Relaxed crystal structures

LiMgMn2Ge2 (P4mm), relaxed in r2SCAN:
{"group": "P4mm", "cell": {"a": 3.936, "c": 6.636}, "sites": [["Mn", "2c", 0.5, 0, 0], ["Mg", "1a", 0, 0, 0.351], ["Ge", "1a", 0, 0, 0.758], ["Li", "1b", 0.5, 0.5, 0.6595], ["Ge", "1b", 0.5, 0.5, 0.2477]]}

Mg2Mn2SnSb (P4mm), relaxed in r2SCAN:
{"group": "P4mm", "cell": {"a": 4.277, "c": 6.873}, "sites": [["Mn", "2c", 0.5, 0, 0], ["Mg", "1a", 0, 0, 0.3201], ["Sn", "1a", 0, 0, 0.7412], ["Mg", "1b", 0.5, 0.5, 0.6866], ["Sb", "1b", 0.5, 0.5, 0.2624]]}

Mg2Mn3Ga (R-3m), relaxed in r2SCAN:
{"group": "R-3m", "cell": {"a": 5.343, "c": 12.45}, "sites": [["Ga", "3a", 0, 0, 0], ["Mg", "6c", 0, 0, 0.3777], ["Mn", "9d", 0.5, 0, 0.5]]}

MgMn2ZnSn2 (P4mm), relaxed in r2SCAN:
{"group": "P4mm", "cell": {"a": 4.274, "c": 6.567}, "sites": [["Mn", "2c", 0.5, 0, 0], ["Mg", "1a", 0, 0, 0.3039], ["Sn", "1a", 0, 0, 0.7283], ["Zn", "1b", 0.5, 0.5, 0.7202], ["Sn", "1b", 0.5, 0.5, 0.2869]]}

Mg2Mn2GeSi (P4mm), relaxed in r2SCAN:
{"group": "P4mm", "cell": {"a": 3.982, "c": 6.483}, "sites": [["Mn", "2c", 0.5, 0, 0], ["Mg", "1a", 0, 0, 0.3325], ["Ge", "1a", 0, 0, 0.7534], ["Mg", "1b", 0.5, 0.5, 0.6571], ["Si", "1b", 0.5, 0.5, 0.2335]]}
